Relaxed structures from a DFT study of an O vacancy in a stack of orthorhombic Hf0.5Zr0.5O2 between W(001) electrodes with 6.0 more O per nm²

They can include metastable forms and reference structures, such as a clean host or a free molecule. Learned potentials proposed many of the starting structures, and made any amorphous part.

A periodic cell (Hf30O135W78Zr30), relaxed in r2SCAN:
273
Lattice="11.3919 0 0 0.3881 11.6729 0 0.3466 0.543 26.3883" pbc="T T T"
W 9.295 5.004 0.015
W 6.713 6.929 0.044
W 11.207 7.666 0.002
W 4.081 8.774 0.05
W 8.502 9.506 0.039
W 9.94 0.468 0.144
W 2.981 1.573 0.113
W 0.444 3.25 0.083
W 2.308 5.978 0.081
W 7.047 4.63 1.537
W 6.294 9.194 1.547
W 7.731 0.138 1.585
W 0.742 0.989 1.578
W 5.187 2.037 1.571
W 9.57 2.752 1.597
W 2.632 3.799 1.587
W 11.421 5.476 1.603
W 4.472 6.519 1.578
W 8.912 7.268 1.573
W 1.907 8.258 1.565
W 10.695 9.93 1.576
W 3.749 11.004 1.582
W 9.945 0.573 3.216
W 2.988 1.526 3.188
W 7.385 2.392 3.186
W 0.405 3.271 3.197
W 4.834 4.221 3.152
W 9.225 5.064 3.169
W 2.251 5.999 3.182
W 6.682 6.902 3.151
W 11.076 7.765 3.176
W 4.106 8.715 3.167
W 8.515 9.575 3.18
W 1.524 10.478 3.174
W 5.937 11.406 3.168
W 4.461 6.452 4.649
W 0.771 1.059 4.716
W 5.195 1.96 4.728
W 9.587 2.834 4.727
W 2.618 3.75 4.678
W 7.023 4.636 4.696
W 11.419 5.532 4.718
W 8.863 7.343 4.698
W 1.888 8.239 4.677
W 6.305 9.145 4.68
W 10.706 10.045 4.715
W 3.745 10.943 4.679
W 7.743 0.151 4.755
W 3.019 1.474 6.312
W 0.43 3.339 6.342
W 4.815 4.208 6.311
W 9.202 5.089 6.277
W 2.24 5.995 6.286
W 6.638 6.872 6.267
W 11.042 7.81 6.282
W 4.082 8.688 6.304
W 1.549 10.461 6.278
W 5.906 11.313 6.328
W 9.96 0.687 6.357
W 7.362 2.371 6.358
W 8.553 9.654 6.355
W 4.434 6.483 7.639
W 2.639 3.738 7.685
W 6.347 9.116 7.737
W 0.862 1.005 7.819
W 8.745 7.278 7.813
W 1.71 8.078 7.788
W 10.843 10.186 7.801
W 3.605 10.887 7.794
W 5.285 1.885 7.917
W 9.605 3.023 7.868
W 7.063 4.664 7.884
W 11.289 5.745 7.918
W 7.727 0.196 7.978
O 6.231 0.773 9.299
O 9.847 6.384 9.272
O 8.352 3.778 9.354
O 11.787 11.376 9.395
O 1.691 1.867 9.518
O 2.726 4.312 9.518
O 10.39 9.098 9.519
O 5.518 9.237 9.518
O 4.252 6.684 9.56
O 7.805 7.819 9.59
O 8.683 0.426 9.846
O 10.62 2.783 9.786
O 6.32 5.183 9.767
O 1.734 8.188 9.819
O 3.389 10.533 9.763
O 4.805 2.785 9.867
O 0.542 5.485 9.923
Zr 8.132 5.827 10.44
Zr 3.663 8.472 10.429
Zr 11.331 7.381 10.534
Zr 1.054 3.634 10.593
Zr 4.421 4.852 10.582
Zr 2.128 11.861 10.628
Zr 10.334 10.705 10.796
Zr 8.923 2.342 10.856
Zr 6.941 9.024 10.967
Zr 5.255 1.239 11.055
O 7.118 1.807 11.865
O 8.271 4.25 11.903
O 9.783 6.473 11.874
O 3.69 6.59 11.913
O 6.284 11.027 11.859
O 3.447 0.45 12.041
O 1.269 1.895 12.019
O 2.876 4.051 11.959
O 5.177 8.696 11.964
O 10.794 8.96 11.976
O 0.69 11.16 11.955
O 8.46 9.761 12.141
O 7.293 7.272 12.157
O 2.837 9.526 12.245
O 9.34 0.341 12.387
O 5.628 4.99 12.412
O 10.082 2.682 12.53
O 0.468 4.61 12.473
O 1.121 7.288 12.45
O 4.904 2.42 12.723
Hf 2.154 5.704 13.147
Hf 4.561 10.368 13.137
Hf 6.658 3.447 13.233
Hf 9.966 4.674 13.183
Hf 5.352 6.912 13.17
Hf 9.209 8.022 13.174
Hf 1.045 9.268 13.211
Hf 7.867 11.65 13.171
Hf 11.136 1.078 13.294
Hf 2.93 2.367 13.255
O 7.291 1.673 14.413
O 9.689 6.351 14.438
O 5.181 8.692 14.42
O 6.106 11.177 14.386
O 2.786 3.993 14.532
O 8.175 4.206 14.459
O 3.679 6.488 14.465
O 10.613 8.802 14.48
O 0.694 10.991 14.456
O 1.25 1.828 14.551
O 7.893 8.108 14.81
O 3.393 10.449 14.824
O 8.573 10.706 14.845
O 6.121 6.073 14.929
O 9.983 1.096 15.032
O 3.685 1.358 14.953
O 10.608 3.762 14.995
O 1.034 5.759 14.975
O 1.673 8.388 14.974
O 5.572 3.468 15.061
Zr 5.563 1.425 15.721
Zr 7.985 6.087 15.733
Zr 6.846 9.626 15.706
Zr 8.909 2.657 15.757
Zr 1.072 3.765 15.816
Zr 4.411 4.965 15.802
Zr 11.366 7.273 15.778
Zr 3.543 8.389 15.755
Zr 10.423 10.732 15.768
Zr 2.403 11.947 15.816
O 7.369 1.911 17
O 8.262 4.427 17.012
O 9.781 6.603 17.008
O 5.326 8.935 16.995
O 10.732 9.077 17.02
O 0.828 11.277 17.008
O 6.234 11.411 16.964
O 1.384 2.097 17.099
O 2.896 4.275 17.119
O 3.802 6.764 17.056
O 2.874 9.486 17.421
O 8.077 9.718 17.409
O 3.182 0.376 17.537
O 4.917 2.412 17.495
O 10.087 2.721 17.511
O 0.437 4.797 17.53
O 5.619 5.058 17.515
O 7.34 7.131 17.455
O 1.143 7.365 17.528
O 9.801 11.76 17.514
Hf 7.903 11.723 18.247
Hf 11.151 1.152 18.301
Hf 6.653 3.468 18.262
Hf 9.933 4.731 18.293
Hf 5.478 7.045 18.323
Hf 9.071 8.146 18.275
Hf 1.005 9.401 18.262
Hf 4.623 10.46 18.284
Hf 3.05 2.406 18.364
Hf 2.156 5.804 18.386
O 7.26 1.714 19.543
O 10.589 8.877 19.542
O 0.689 11.043 19.514
O 6.14 11.18 19.519
O 8.171 4.187 19.555
O 9.64 6.397 19.559
O 3.695 6.474 19.637
O 5.14 8.706 19.55
O 1.256 1.821 19.656
O 2.692 4.007 19.698
O 5.45 3.487 19.943
O 9.966 1.167 19.999
O 3.736 1.399 20.044
O 10.644 3.792 19.993
O 6.141 6.1 20.03
O 7.883 8.164 19.981
O 1.677 8.429 19.953
O 3.423 10.466 19.995
O 8.566 10.773 19.967
O 0.983 5.81 20.098
Zr 5.614 1.432 20.805
Zr 11.326 7.38 20.828
Zr 10.405 10.806 20.779
Zr 8.938 2.693 20.85
Zr 4.44 4.931 20.931
Zr 7.963 6.152 20.878
Zr 3.479 8.463 20.874
Zr 6.89 9.693 20.892
Zr 2.451 11.984 20.875
Zr 1.001 3.784 21.019
O 0.838 11.26 22.039
O 8.286 4.484 22.135
O 9.826 6.675 22.149
O 5.321 9.016 22.135
O 10.716 9.195 22.118
O 6.266 11.493 22.092
O 7.423 1.99 22.189
O 3.786 6.836 22.247
O 1.446 2.102 22.315
O 2.92 4.338 22.349
O 4.989 2.633 22.377
O 10.352 2.931 22.401
O 1.254 7.609 22.429
O 5.774 5.186 22.489
O 7.381 7.323 22.546
O 2.875 9.594 22.529
O 8.175 9.865 22.523
O 9.83 12.023 22.455
O 0.49 5.034 22.64
O 3.681 12.128 22.582
Hf 11.12 1.181 23.237
Hf 0.977 9.579 23.335
Hf 3.271 2.407 23.404
Hf 6.669 3.551 23.401
Hf 9.943 4.844 23.378
Hf 2.151 6.074 23.361
Hf 5.54 7.119 23.378
Hf 9.151 8.251 23.448
Hf 4.633 10.501 23.446
Hf 7.928 11.82 23.413
O 9.339 6.405 24.637
O 10.838 8.795 24.61
O 6.275 11.056 24.596
O 0.948 11.329 24.567
O 5.127 3.806 24.713
O 8.292 3.912 24.687
O 5.017 8.638 24.665
O 6.974 1.703 24.846
O 3.648 5.967 24.837
O 4.134 1.307 24.935
O 10.254 1.839 24.87
O 9.127 11.076 24.864
O 2.078 3 25.011
O 6.329 6.238 25.026
O 1.457 7.26 25.005
O 11.019 4.569 25.097
O 7.969 8.657 25.075
O 3.254 10.318 25.055
W 5.181 4.89 26.286
W 6.241 12.076 26.297
W 7.743 2.939 26.375
W 1.88 10.953 26.385

A periodic cell (Hf30O135W78Zr30), relaxed in r2SCAN:
273
Lattice="11.3919 0 0 0.3881 11.6729 0 0.3466 0.543 26.3883" pbc="T T T"
W 6.648 6.847 0.03
W 4.008 8.684 0.047
W 8.433 9.431 0.037
W 1.482 10.354 0.012
W 9.86 0.365 0.123
W 2.905 1.458 0.125
W 0.38 3.153 0.086
W 2.227 5.851 0.098
W 6.974 4.548 1.541
W 6.222 9.1 1.543
W 7.663 0.046 1.578
W 0.677 0.889 1.587
W 5.125 1.947 1.573
W 9.509 2.651 1.601
W 2.563 3.682 1.607
W 11.347 5.362 1.614
W 4.405 6.419 1.572
W 8.849 7.173 1.556
W 1.829 8.145 1.563
W 10.636 9.835 1.565
W 3.685 10.9 1.592
W 6.612 6.795 3.134
W 9.88 0.476 3.215
W 2.924 1.415 3.213
W 7.319 2.301 3.185
W 0.338 3.163 3.218
W 4.767 4.117 3.16
W 9.156 4.962 3.168
W 2.18 5.885 3.189
W 11.012 7.658 3.167
W 4.035 8.604 3.16
W 8.449 9.474 3.159
W 1.465 10.373 3.189
W 5.872 11.308 3.162
W 4.385 6.329 4.641
W 0.709 0.947 4.732
W 5.134 1.856 4.741
W 9.516 2.733 4.74
W 2.553 3.629 4.714
W 6.958 4.527 4.708
W 11.358 5.423 4.731
W 8.802 7.227 4.674
W 1.82 8.13 4.68
W 6.235 9.034 4.663
W 10.659 9.948 4.687
W 3.677 10.831 4.701
W 8.071 11.738 4.733
W 6.562 6.744 6.237
W 4.735 4.098 6.334
W 9.143 4.997 6.287
W 2.159 5.87 6.305
W 10.989 7.722 6.275
W 3.995 8.551 6.27
W 8.499 9.531 6.289
W 1.487 10.37 6.333
W 5.878 11.216 6.286
W 9.865 0.578 6.371
W 2.975 1.323 6.358
W 7.294 2.29 6.383
W 0.359 3.22 6.364
W 4.388 6.411 7.639
W 2.558 3.574 7.747
W 6.337 8.976 7.712
W 10.694 9.989 7.732
W 0.716 0.924 7.77
W 8.662 7.207 7.786
W 1.697 7.953 7.796
W 5.229 1.785 7.91
W 9.502 2.954 7.922
W 7.048 4.624 7.927
W 11.189 5.708 7.946
W 3.756 10.614 7.862
W 7.946 11.618 7.935
O 9.755 6.476 9.33
O 5.224 9.522 9.325
O 6.063 0.561 9.357
O 1.732 1.976 9.416
O 8.348 3.804 9.371
O 2.739 4.403 9.509
O 4.34 6.754 9.546
O 7.565 8.017 9.481
O 10.562 9.071 9.489
O 11.69 11.587 9.499
O 4.835 2.838 9.783
O 6.355 5.193 9.814
O 1.797 8.04 9.821
O 3.085 10.521 9.782
O 8.619 11.048 9.797
O 10.62 2.802 9.893
O 0.455 5.47 9.912
Zr 7.01 9.837 10.409
Zr 8.057 6.042 10.536
Zr 3.696 8.511 10.485
Zr 1.689 0.328 10.627
Zr 1.088 3.694 10.605
Zr 4.434 4.938 10.576
Zr 11.361 7.38 10.56
Zr 10.357 10.655 10.825
Zr 8.973 2.604 11.028
Zr 5.232 1.388 11.072
O 7.125 1.97 11.8
O 5.388 8.864 11.81
O 8.355 4.396 11.927
O 9.844 6.574 11.905
O 3.765 6.708 11.9
O 6.307 11.251 11.911
O 3.448 0.541 12.001
O 1.263 1.992 12.011
O 2.907 4.131 11.955
O 10.823 9.015 11.97
O 0.744 11.203 12.022
O 9.335 0.55 12.136
O 8.413 9.829 12.155
O 7.4 7.147 12.28
O 2.93 9.513 12.318
O 5.626 5.057 12.406
O 0.518 4.705 12.488
O 1.168 7.362 12.466
O 10.11 2.816 12.706
O 4.917 2.511 12.771
Hf 5.487 7.059 13.094
Hf 9.136 8.129 13.146
Hf 4.655 10.405 13.094
Hf 10.045 4.826 13.249
Hf 2.22 5.796 13.165
Hf 1.086 9.333 13.232
Hf 7.925 11.742 13.164
Hf 11.163 1.139 13.305
Hf 2.944 2.447 13.273
Hf 6.66 3.569 13.27
O 7.325 1.766 14.383
O 5.238 8.775 14.361
O 6.161 11.266 14.388
O 1.267 1.899 14.54
O 2.828 4.081 14.529
O 8.208 4.302 14.472
O 9.715 6.46 14.479
O 3.721 6.596 14.457
O 10.635 8.89 14.463
O 0.733 11.069 14.485
O 3.459 10.519 14.819
O 8.627 10.788 14.812
O 6.156 6.163 14.908
O 7.92 8.19 14.852
O 9.979 1.15 14.988
O 3.705 1.447 14.965
O 1.069 5.842 14.976
O 1.697 8.475 15.002
O 5.612 3.549 15.086
O 10.64 3.885 15.08
Zr 5.6 1.493 15.712
Zr 8.945 2.742 15.748
Zr 8.006 6.162 15.744
Zr 3.594 8.462 15.721
Zr 6.884 9.718 15.701
Zr 1.121 3.844 15.841
Zr 4.445 5.078 15.784
Zr 11.375 7.36 15.767
Zr 10.463 10.785 15.778
Zr 2.447 11.994 15.811
O 7.41 1.974 16.983
O 8.296 4.489 17.021
O 9.822 6.663 17.027
O 5.368 9 16.967
O 10.773 9.137 17.023
O 0.867 11.341 17.017
O 6.277 11.483 16.964
O 1.426 2.158 17.097
O 2.941 4.35 17.113
O 3.842 6.841 17.051
O 2.916 9.54 17.412
O 8.127 9.784 17.396
O 3.22 0.429 17.533
O 4.961 2.461 17.499
O 10.116 2.77 17.519
O 5.659 5.123 17.505
O 7.38 7.187 17.483
O 1.166 7.419 17.538
O 9.841 11.82 17.514
O 0.487 4.842 17.563
Hf 7.946 11.781 18.247
Hf 11.189 1.209 18.31
Hf 6.687 3.527 18.252
Hf 9.973 4.783 18.296
Hf 5.515 7.097 18.328
Hf 9.108 8.206 18.285
Hf 1.055 9.45 18.265
Hf 4.658 10.514 18.276
Hf 3.096 2.458 18.359
Hf 2.19 5.873 18.388
O 7.309 1.771 19.535
O 5.189 8.761 19.547
O 10.634 8.93 19.544
O 0.735 11.095 19.523
O 6.18 11.231 19.512
O 8.205 4.248 19.56
O 9.693 6.448 19.564
O 3.737 6.529 19.637
O 1.294 1.88 19.661
O 2.74 4.055 19.691
O 5.488 3.532 19.935
O 10.005 1.213 20.013
O 3.772 1.44 20.038
O 10.677 3.844 20.01
O 6.174 6.148 20.041
O 7.928 8.209 19.994
O 1.719 8.473 19.957
O 3.461 10.51 19.985
O 8.603 10.819 19.966
O 1.039 5.856 20.121
Zr 5.656 1.465 20.793
Zr 11.368 7.428 20.831
Zr 10.443 10.85 20.782
Zr 8.964 2.742 20.852
Zr 4.469 4.966 20.922
Zr 8.012 6.184 20.862
Zr 3.526 8.508 20.871
Zr 6.921 9.742 20.897
Zr 2.488 12.028 20.878
Zr 1.059 3.806 21.007
O 8.311 4.52 22.148
O 9.866 6.711 22.149
O 5.351 9.066 22.148
O 10.75 9.235 22.116
O 0.873 11.309 22.054
O 6.325 11.537 22.086
O 7.463 2.033 22.195
O 1.491 2.137 22.317
O 2.95 4.359 22.338
O 3.824 6.872 22.254
O 5.022 2.64 22.359
O 10.368 2.948 22.418
O 5.785 5.192 22.496
O 7.417 7.333 22.539
O 1.284 7.648 22.45
O 2.893 9.64 22.502
O 8.206 9.878 22.53
O 9.864 12.035 22.476
O 3.334 0.479 22.582
O 0.52 5.049 22.644
Hf 11.15 1.22 23.255
Hf 2.171 6.082 23.348
Hf 1.002 9.618 23.328
Hf 3.331 2.428 23.435
Hf 6.67 3.562 23.419
Hf 9.981 4.867 23.359
Hf 5.589 7.132 23.354
Hf 7.964 11.839 23.422
Hf 9.172 8.265 23.452
Hf 4.624 10.522 23.48
O 9.366 6.394 24.636
O 10.875 8.769 24.6
O 6.31 11.017 24.584
O 0.922 11.334 24.597
O 5.01 3.726 24.655
O 8.27 3.94 24.746
O 5.008 8.597 24.674
O 6.965 1.704 24.823
O 4.122 1.203 24.95
O 10.202 1.8 24.876
O 3.589 5.871 24.872
O 9.142 11.041 24.89
O 2.035 2.886 25.022
O 6.284 6.161 25
O 1.38 7.108 25.024
O 3.181 10.223 25.039
O 10.985 4.483 25.091
O 7.937 8.6 25.063
W 5.107 4.8 26.264
W 6.171 11.999 26.296
W 7.689 2.894 26.382
W 9.566 5.452 26.379
W 11.485 8.093 26.384
